Relaxed structures from a DFT study of one added water molecule (whole or as two hydroxyls) in amorphous In-Ga-Zn oxide (In:Ga:Zn = 4:2:3)

They can include metastable forms and reference structures, such as a clean host or a free molecule. Learned potentials proposed many of the starting structures, and made any amorphous part.

A periodic cell (Ga16H2In32O97Zn24), relaxed in r2SCAN:
171
Lattice="12.8314 0 0 0 12.8314 0 0 0 12.8314" pbc="T T T"
O 11.651 1.517 0.015
O 4.775 2.76 0.165
Zn 7.27 9.327 0.189
In 6.71 1.82 0.299
O 2.15 9.159 0.336
O 5.446 10.227 0.279
O 0.7 12.139 0.275
O 12.341 4.452 0.459
O 9.55 12.539 0.469
O 6.21 5.533 0.629
Zn 4.101 8.895 0.619
O 8.648 2.73 0.721
Zn 0.503 1.19 0.773
Zn 8.189 6.058 0.81
O 5.665 0.197 1.085
In 3.702 1.114 1.122
O 1.911 2.21 1.169
In 1.642 4.282 1.184
O 1.996 6.415 1.328
O 7.655 7.819 1.314
O 11.786 7.107 1.452
In 10.256 1.582 1.588
In 1.648 10.766 1.603
Zn 11.367 9.053 1.655
Zn 5.227 4.186 1.752
O 7.685 10.583 1.759
O 3.5 11.592 2.101
O 4.554 7.878 2.233
In 5.709 11.193 2.212
In 11.269 5.044 2.329
O 9.024 5.071 2.257
O 6.518 2.798 2.36
O 3.346 4.247 2.433
In 9.368 11.582 2.364
O 11.261 12.689 2.4
Zn 6.289 6.884 2.474
O 0.349 9.39 2.627
Ga 8.253 3.334 2.757
Zn 3.599 6.16 2.753
In 0.786 7.299 2.822
O 11.13 3.023 2.882
Zn 8.069 8.905 2.929
O 10.021 9.61 2.977
O 0.488 5.147 3.07
O 3.899 1.408 3.271
O 8.852 1.56 3.299
O 5.439 5.427 3.458
O 1.135 11.906 3.477
Zn 5.853 1.402 3.603
O 6.113 9.635 3.759
Ga 12.308 12.619 3.852
Zn 3.49 3.155 4.047
O 10.804 6.253 4.016
O 7.734 7.228 4
O 2.613 7.26 4.103
In 3.303 12.325 4.091
O 5.569 12.319 4.079
Ga 9.005 5.906 4.165
In 4.364 8.553 4.245
O 8.614 11.774 4.322
O 1.633 2.757 4.451
O 8.77 4.047 4.479
Ga 0.717 4.306 4.651
In 0.601 10.051 4.67
O 2.963 10.206 4.762
In 10.545 2.706 4.909
O 0.15 7.893 4.923
Zn 9.966 10.141 4.957
O 11.63 11.255 4.977
Ga 8.272 0.663 5.064
O 12.36 1.091 5.155
O 6.888 2.017 5.236
In 6.772 10.924 5.315
Zn 5.319 5.288 5.392
O 12.001 4.005 5.593
O 5.278 7.327 5.715
Ga 1.211 1.586 5.78
O 4.274 3.538 5.849
O 2.354 0.138 5.931
In 11.277 7.028 5.913
O 9.802 1.096 5.998
O 8.316 9.508 6.01
Zn 7.775 3.599 6.096
O 1.587 5.148 6.079
O 9.207 6.576 6.132
In 1.758 7.189 6.098
In 7.325 7.552 6.18
Zn 11.219 12.655 6.445
O 7.352 12.587 6.544
O 6.854 5.185 6.635
O 11.043 9.022 6.621
Ga 3.315 10.132 6.61
O 5.166 10.502 6.594
H 3.553 0.6 6.728
Zn 5.579 2.199 6.683
O 0.998 10.3 6.729
O 3.224 8.336 6.895
O 9.495 3.538 7.056
O 4.32 0.838 7.356
O 1.327 2.494 7.402
In 2.938 4.145 7.483
In 12.562 4.027 7.593
Zn 9.445 5.4 7.631
Zn 1.572 12.031 7.645
Ga 4.639 7.442 7.721
Ga 12.557 9.355 7.702
Zn 9.436 9.534 7.657
O 4.385 5.607 7.805
O 11.43 5.856 7.753
O 10.081 11.583 7.831
O 0.584 7.749 7.86
O 12.561 12.725 7.939
Ga 8.391 12.306 8.024
O 6.4 7.876 8.163
O 3.189 11.044 8.207
In 5.304 11.665 8.341
O 6.361 2.75 8.426
O 11.722 2.477 8.709
In 6.242 4.854 8.687
In 9.643 2.568 8.819
O 1.31 4.91 8.803
O 7.288 11.07 8.784
O 8.395 0.951 9.132
Ga 3.693 1.385 9.089
Ga 0.335 1.363 9.189
O 8.346 5.142 9.194
Ga 11.472 11.768 9.238
O 2.086 0.495 9.255
O 8.992 8.605 9.263
O 11.853 9.941 9.295
O 3.547 3.155 9.449
In 0.007 6.499 9.37
O 3.754 7.925 9.406
O 5.177 0.507 9.768
In 6.944 9.23 9.807
Zn 3.261 9.75 9.785
Ga 6.786 1.572 9.926
H 4.202 7.636 10.222
O 5.113 10.443 10.199
Zn 1.881 3.906 10.376
In 8.854 6.68 10.447
O 12.539 12.762 10.508
O 11.887 5.132 10.619
O 5.389 5.193 10.578
O 1.671 10.359 10.586
O 0.785 2.391 10.741
O 10.21 11.661 10.677
O 9.95 2.802 10.853
In 10.196 9.535 10.866
In 1.719 12.316 11.147
O 7.064 2.913 11.232
O 7.077 7.55 11.197
O 10.55 7.564 11.234
O 0.626 7.404 11.271
O 6.994 0.299 11.533
In 11.88 3.213 11.503
Zn 4.406 3.818 11.454
O 8.17 10.078 11.513
Zn 8.505 12.006 11.669
Ga 8.659 3.606 11.844
Zn 0.606 9.363 11.818
In 5.265 11.894 11.783
Ga 5.795 6.409 11.884
O 2.563 4.737 11.985
O 4.325 7.518 12.024
O 3.439 0.033 12.114
O 9.111 5.343 12.123
In 2.414 6.87 12.203
In 11.813 6.359 12.325
In 11.463 12.164 12.378
O 11.651 9.944 12.627

A periodic cell (Ga16H2In32O97Zn24), relaxed in HSE06:
171
Lattice="12.8314 0 0 0 12.8314 0 0 0 12.8314" pbc="T T T"
O 11.646 1.524 0.018
O 4.792 2.767 0.153
Zn 7.265 9.332 0.193
In 6.708 1.812 0.29
O 5.437 10.233 0.287
O 0.706 12.137 0.286
O 2.137 9.168 0.354
O 12.339 4.481 0.46
O 9.57 12.526 0.473
O 6.184 5.566 0.627
Zn 4.089 8.894 0.614
O 8.645 2.7 0.695
Zn 0.505 1.19 0.765
Zn 8.172 6.045 0.82
O 5.655 0.208 1.095
In 3.712 1.153 1.108
O 1.914 2.225 1.129
In 1.646 4.288 1.184
O 1.983 6.413 1.327
O 7.657 7.82 1.318
O 11.798 7.106 1.463
In 10.252 1.576 1.581
In 1.647 10.762 1.62
Zn 11.377 9.053 1.662
Zn 5.24 4.197 1.751
O 7.675 10.598 1.762
O 3.504 11.543 2.129
O 4.545 7.893 2.241
In 5.705 11.195 2.215
O 9.025 5.057 2.261
In 11.272 5.053 2.334
O 6.531 2.805 2.353
O 3.349 4.255 2.415
In 9.362 11.582 2.361
O 11.246 12.696 2.421
Zn 6.279 6.9 2.473
O 0.359 9.38 2.647
Ga 8.263 3.327 2.763
Zn 3.597 6.167 2.759
In 0.791 7.297 2.831
O 11.118 3.031 2.857
Zn 8.071 8.904 2.923
O 10.016 9.624 2.968
O 0.484 5.154 3.073
O 3.898 1.397 3.253
O 8.856 1.561 3.284
O 5.427 5.44 3.452
O 1.129 11.886 3.481
Zn 5.861 1.397 3.589
O 6.108 9.644 3.77
Ga 12.305 12.599 3.859
Zn 3.486 3.15 4.026
O 10.803 6.236 4.029
O 7.747 7.219 4.005
O 2.607 7.276 4.103
In 3.313 12.314 4.084
O 5.569 12.316 4.071
Ga 9.008 5.895 4.179
In 4.363 8.558 4.243
O 8.611 11.782 4.309
O 1.628 2.767 4.417
O 8.793 4.035 4.485
Ga 0.728 4.317 4.653
In 0.603 10.044 4.68
O 2.971 10.203 4.773
In 10.569 2.701 4.873
O 0.148 7.888 4.937
Zn 9.955 10.156 4.95
O 11.632 11.244 4.988
Ga 8.286 0.666 5.062
O 12.384 1.074 5.151
O 6.895 2.009 5.235
In 6.772 10.932 5.314
Zn 5.327 5.292 5.387
O 12.018 3.973 5.587
O 5.288 7.339 5.707
Ga 1.233 1.595 5.751
O 4.268 3.546 5.833
O 2.365 0.14 5.91
In 11.273 7.018 5.916
O 9.826 1.114 5.967
O 8.318 9.511 6.009
Zn 7.8 3.592 6.107
O 1.601 5.17 6.066
O 9.207 6.571 6.14
In 1.759 7.204 6.098
In 7.332 7.554 6.172
O 7.388 12.579 6.531
Zn 11.233 12.663 6.455
O 6.851 5.172 6.628
O 11.049 8.994 6.637
Ga 3.336 10.133 6.609
O 5.169 10.549 6.597
H 3.551 0.607 6.722
Zn 5.568 2.21 6.673
O 0.986 10.289 6.73
O 3.236 8.336 6.885
O 9.488 3.536 7.106
O 1.374 2.526 7.347
O 4.304 0.851 7.351
In 2.943 4.153 7.464
In 12.579 3.994 7.578
Zn 1.569 12.033 7.626
Zn 9.46 5.4 7.655
O 11.462 5.831 7.733
Ga 4.652 7.438 7.711
Ga 12.559 9.336 7.707
Zn 9.444 9.517 7.659
O 4.392 5.605 7.806
O 10.082 11.584 7.84
O 0.601 7.742 7.876
Ga 8.389 12.29 8.026
O 12.559 12.702 7.966
O 6.402 7.912 8.139
O 3.184 11.046 8.2
O 6.351 2.756 8.421
In 5.292 11.662 8.36
O 11.744 2.435 8.666
In 6.25 4.853 8.68
In 9.681 2.511 8.812
O 1.305 4.887 8.792
O 7.271 11.072 8.779
O 8.389 0.944 9.124
Ga 3.681 1.389 9.076
Ga 0.306 1.323 9.249
O 8.313 5.23 9.188
Ga 11.474 11.736 9.246
O 2.074 0.508 9.277
O 9.001 8.614 9.287
O 11.849 9.918 9.3
O 3.538 3.153 9.45
In 0.032 6.469 9.354
O 3.767 7.928 9.392
O 5.168 0.512 9.751
In 6.947 9.24 9.799
Zn 3.266 9.745 9.775
Ga 6.775 1.567 9.906
H 4.186 7.628 10.214
O 5.114 10.456 10.205
Zn 1.877 3.883 10.366
In 8.818 6.701 10.489
O 12.552 12.732 10.527
O 5.409 5.191 10.577
O 11.879 5.172 10.634
O 1.69 10.36 10.601
O 10.225 11.653 10.688
O 0.734 2.409 10.753
O 9.969 2.838 10.827
In 10.184 9.537 10.887
O 7.067 2.882 11.219
O 7.039 7.58 11.196
In 1.736 12.299 11.162
O 0.625 7.401 11.266
Zn 4.4 3.825 11.439
O 10.454 7.587 11.373
O 6.976 0.281 11.535
In 11.867 3.255 11.537
O 8.165 10.083 11.512
Zn 8.506 12.005 11.681
Ga 8.65 3.585 11.826
Zn 0.616 9.364 11.825
In 5.26 11.886 11.797
Ga 5.774 6.422 11.875
O 2.549 4.737 11.976
O 4.288 7.511 12.012
O 3.443 0.027 12.13
O 9.047 5.323 12.114
In 2.395 6.854 12.209
In 11.819 6.396 12.329
In 11.472 12.158 12.386
O 11.661 9.957 12.632

A periodic cell (Ga16H2In32O97Zn24), relaxed in r2SCAN:
171
Lattice="12.8314 0 0 0 12.8314 0 0 0 12.8314" pbc="T T T"
O 11.623 1.567 0.012
O 4.783 2.665 0.095
Zn 7.273 9.451 0.194
In 6.727 1.724 0.265
O 5.413 10.305 0.318
O 0.699 12.275 0.28
O 12.364 4.473 0.436
O 2.155 9.348 0.441
O 9.556 12.538 0.463
Zn 0.553 1.382 0.6
Zn 4.032 8.96 0.604
O 8.58 2.705 0.732
O 6.288 5.589 0.702
Zn 8.369 6.138 0.798
In 1.701 4.378 1.103
O 1.953 6.504 1.061
In 3.703 1.054 1.233
O 1.986 2.312 1.151
O 7.821 7.916 1.217
Zn 5.17 4.121 1.381
O 11.773 7.132 1.461
O 5.807 0.454 1.568
In 10.248 1.562 1.595
Zn 11.332 9.091 1.675
O 7.662 10.652 1.75
In 1.623 10.922 1.656
Zn 6.311 7.044 2.132
O 9.103 5.071 2.221
O 4.614 7.888 2.244
O 3.511 11.741 2.186
In 11.311 5.047 2.323
In 5.704 11.256 2.266
O 3.515 4.431 2.401
Zn 3.467 6.35 2.432
In 9.35 11.598 2.394
O 11.22 12.675 2.432
O 6.463 3.13 2.53
O 0.304 9.448 2.62
Ga 8.298 3.348 2.717
In 0.783 7.362 2.714
O 11.062 3.033 2.888
O 0.551 5.181 3.02
Zn 8.027 8.917 2.955
O 9.959 9.595 3.014
O 8.76 1.529 3.246
O 3.894 1.479 3.353
Zn 5.884 1.393 3.499
H 6.106 4.327 3.493
O 1.114 11.93 3.493
O 6.162 9.629 3.725
O 7.592 7.046 3.83
O 5.746 5.184 3.886
Ga 12.289 12.641 3.874
Zn 3.491 3.232 4.043
H 6.489 5.839 4.009
O 10.81 6.256 4.02
O 2.61 7.304 3.984
Ga 9.018 5.915 4.155
In 4.394 8.566 4.249
O 5.531 12.292 4.192
In 3.338 12.377 4.247
O 1.633 2.804 4.433
O 8.601 11.742 4.363
O 8.746 4.058 4.469
Ga 0.724 4.356 4.636
In 0.601 10.067 4.666
O 2.969 10.148 4.807
In 10.534 2.724 4.936
O 0.147 7.888 4.876
Zn 9.968 10.127 4.983
O 11.623 11.276 5.002
Ga 8.237 0.645 5.077
O 12.3 1.165 5.124
O 6.857 1.996 5.231
In 6.755 10.894 5.349
O 5.291 7.226 5.523
O 11.995 4.067 5.571
Ga 1.184 1.599 5.74
O 2.131 0.062 5.878
O 4.223 3.491 5.917
Zn 5.069 5.309 5.886
In 11.284 7.016 5.918
O 9.775 1.09 5.983
O 1.646 5.169 6.039
In 1.781 7.207 6.011
O 8.223 9.422 6.04
Zn 7.698 3.59 6.061
O 9.129 6.62 6.074
In 7.177 7.517 6.301
Zn 11.193 12.664 6.456
O 10.995 9.027 6.563
O 5.169 10.349 6.594
O 7.342 12.565 6.568
Zn 5.531 1.991 6.669
Ga 3.322 9.991 6.66
O 0.998 10.244 6.727
O 6.864 5.191 6.758
O 9.459 3.516 7.023
O 3.265 8.186 7.01
O 4.401 0.648 7.389
O 1.246 2.489 7.383
In 2.84 4.048 7.496
In 12.465 3.996 7.599
Zn 9.359 5.392 7.552
Zn 9.412 9.502 7.648
Zn 1.619 12.033 7.596
O 0.475 7.688 7.733
Ga 12.522 9.342 7.657
O 11.347 5.833 7.753
O 10.037 11.544 7.835
O 4.33 5.516 7.869
O 12.53 12.686 7.938
Ga 8.35 12.256 8.062
O 3.15 10.924 8.234
Ga 4.324 7.32 8.309
O 6.141 7.777 8.306
In 5.237 11.651 8.259
O 6.363 2.697 8.429
O 11.659 2.446 8.732
In 9.556 2.568 8.813
In 6.277 4.777 8.77
O 1.246 4.862 8.797
O 7.206 11.043 8.803
Ga 3.7 1.288 8.968
O 8.366 0.894 9.19
Ga 0.274 1.302 9.201
O 8.394 5.058 9.206
O 8.964 8.541 9.238
Ga 11.458 11.721 9.232
O 2.055 0.471 9.263
In 12.829 6.511 9.329
O 11.808 9.885 9.259
O 3.515 3.056 9.445
O 3.255 7.674 9.771
In 6.91 9.174 9.805
Zn 3.162 9.611 9.819
O 5.127 0.454 9.882
Ga 6.724 1.507 9.908
O 5.035 10.296 10.145
Zn 1.822 3.801 10.335
In 8.917 6.628 10.427
O 12.522 12.717 10.506
O 5.395 5.144 10.632
O 11.855 5.18 10.61
O 1.634 10.364 10.642
O 10.208 11.624 10.684
O 0.707 2.341 10.779
O 9.897 2.771 10.85
In 10.188 9.509 10.873
O 7.033 2.829 11.223
O 0.648 7.426 11.226
O 7.13 7.485 11.161
In 1.734 12.317 11.165
Zn 4.365 3.668 11.313
O 10.52 7.562 11.334
In 11.809 3.261 11.476
O 8.145 10.066 11.461
O 6.923 0.176 11.641
In 5.183 11.786 11.621
In 2.615 6.8 11.687
Zn 8.514 11.986 11.67
Ga 8.608 3.569 11.841
O 2.612 4.676 11.871
Ga 5.846 6.407 11.881
Zn 0.651 9.351 11.929
O 9.071 5.29 12.092
O 3.46 12.793 12.23
In 11.935 6.411 12.331
O 4.42 7.42 12.348
In 11.475 12.176 12.387
O 11.656 9.961 12.656

A periodic cell (Ga16H2In32O97Zn24), relaxed in HSE06:
171
Lattice="12.8314 0 0 0 12.8314 0 0 0 12.8314" pbc="T T T"
O 11.616 1.572 0.022
O 4.802 2.67 0.088
In 6.725 1.705 0.237
Zn 7.265 9.449 0.199
O 5.403 10.315 0.324
O 0.699 12.271 0.29
O 12.36 4.49 0.441
O 2.151 9.37 0.456
O 9.581 12.523 0.471
Zn 0.547 1.372 0.618
Zn 4.026 8.958 0.604
O 8.565 2.687 0.712
O 6.27 5.603 0.7
Zn 8.345 6.116 0.819
O 1.989 2.321 1.124
In 1.705 4.382 1.095
O 1.931 6.497 1.062
In 3.709 1.068 1.227
O 7.807 7.91 1.225
Zn 5.183 4.115 1.387
O 11.774 7.124 1.463
O 5.802 0.468 1.563
In 10.235 1.555 1.589
Zn 11.34 9.085 1.681
O 7.656 10.667 1.747
In 1.622 10.922 1.671
Zn 6.298 7.045 2.137
O 9.108 5.052 2.229
O 3.501 11.752 2.189
In 11.309 5.045 2.328
O 4.604 7.891 2.252
In 5.706 11.27 2.26
O 3.514 4.441 2.385
Zn 3.443 6.361 2.428
In 9.345 11.594 2.395
O 11.199 12.684 2.455
O 6.468 3.156 2.56
O 0.311 9.428 2.635
Ga 8.299 3.343 2.729
In 0.775 7.351 2.723
O 11.055 3.03 2.869
Zn 8.021 8.917 2.949
O 0.54 5.184 3.025
O 9.952 9.604 3.006
O 8.758 1.532 3.231
O 3.897 1.476 3.342
Zn 5.889 1.4 3.494
H 6.107 4.356 3.493
O 1.097 11.9 3.499
O 6.154 9.639 3.721
O 7.603 7.033 3.835
O 5.748 5.212 3.879
Ga 12.28 12.619 3.881
Zn 3.487 3.232 4.025
H 6.49 5.863 4.008
O 10.807 6.237 4.032
O 2.597 7.316 3.987
Ga 9.018 5.901 4.174
In 4.395 8.564 4.241
O 5.529 12.288 4.18
In 3.351 12.373 4.236
O 8.593 11.748 4.35
O 1.63 2.811 4.409
O 8.771 4.044 4.483
Ga 0.729 4.361 4.637
In 0.595 10.053 4.67
O 2.986 10.142 4.809
In 10.555 2.715 4.905
O 0.14 7.879 4.894
Zn 9.956 10.129 4.979
O 11.619 11.263 5.011
Ga 8.246 0.644 5.08
O 12.32 1.145 5.121
O 6.865 1.984 5.241
In 6.753 10.896 5.342
O 5.302 7.248 5.521
O 12.008 4.03 5.568
Ga 1.203 1.604 5.716
O 2.155 0.07 5.858
O 4.216 3.503 5.907
Zn 5.078 5.319 5.88
In 11.275 7.009 5.917
O 9.795 1.104 5.955
O 1.652 5.184 6.027
In 1.776 7.215 6.014
O 8.22 9.42 6.041
Zn 7.719 3.581 6.077
O 9.128 6.612 6.087
In 7.182 7.513 6.303
Zn 11.205 12.667 6.464
O 10.996 9.004 6.572
O 5.179 10.378 6.599
O 7.37 12.548 6.556
Zn 5.509 2.007 6.661
O 6.861 5.191 6.749
Ga 3.348 9.986 6.651
O 0.984 10.235 6.716
O 3.264 8.185 7.004
O 9.447 3.51 7.074
O 1.283 2.51 7.34
O 4.408 0.649 7.411
In 2.845 4.059 7.482
In 12.485 3.97 7.583
Zn 9.38 5.389 7.58
Zn 9.418 9.49 7.65
Zn 1.621 12.032 7.573
O 11.377 5.81 7.73
Ga 12.522 9.326 7.656
O 0.489 7.685 7.756
O 10.037 11.55 7.847
O 4.334 5.52 7.866
O 12.537 12.664 7.958
Ga 8.345 12.243 8.063
O 3.147 10.921 8.216
Ga 4.33 7.323 8.3
O 6.139 7.803 8.296
In 5.224 11.657 8.267
O 6.346 2.721 8.416
O 11.684 2.407 8.685
In 9.606 2.507 8.807
O 1.242 4.849 8.781
In 6.285 4.793 8.76
O 7.187 11.055 8.805
Ga 3.694 1.29 8.979
O 8.355 0.898 9.17
Ga 0.263 1.27 9.238
O 8.356 5.159 9.204
Ga 11.463 11.698 9.24
O 2.052 0.476 9.285
In 0.003 6.486 9.318
O 8.96 8.562 9.258
O 11.803 9.872 9.254
O 3.506 3.056 9.441
O 3.277 7.675 9.77
In 6.906 9.192 9.8
Zn 3.163 9.612 9.809
O 5.133 0.472 9.889
Ga 6.716 1.528 9.868
O 5.033 10.319 10.146
Zn 1.815 3.786 10.32
In 8.874 6.665 10.467
O 12.531 12.697 10.522
O 5.416 5.142 10.63
O 11.883 5.19 10.63
O 1.651 10.367 10.655
O 10.222 11.613 10.693
O 0.672 2.353 10.778
O 9.919 2.817 10.825
In 10.186 9.505 10.882
O 7.048 2.802 11.204
O 0.653 7.421 11.219
O 7.088 7.523 11.171
In 1.744 12.305 11.18
Zn 4.362 3.678 11.304
O 10.493 7.564 11.367
In 11.81 3.283 11.512
O 8.152 10.057 11.468
In 5.183 11.789 11.627
O 6.92 0.146 11.658
In 2.606 6.788 11.666
Zn 8.518 11.969 11.695
Ga 8.605 3.561 11.826
O 2.6 4.679 11.856
Ga 5.827 6.415 11.88
Zn 0.663 9.349 11.934
O 9.017 5.288 12.088
O 3.464 12.796 12.232
In 11.942 6.431 12.331
O 4.388 7.401 12.358
In 11.483 12.167 12.39
O 11.662 9.964 12.658
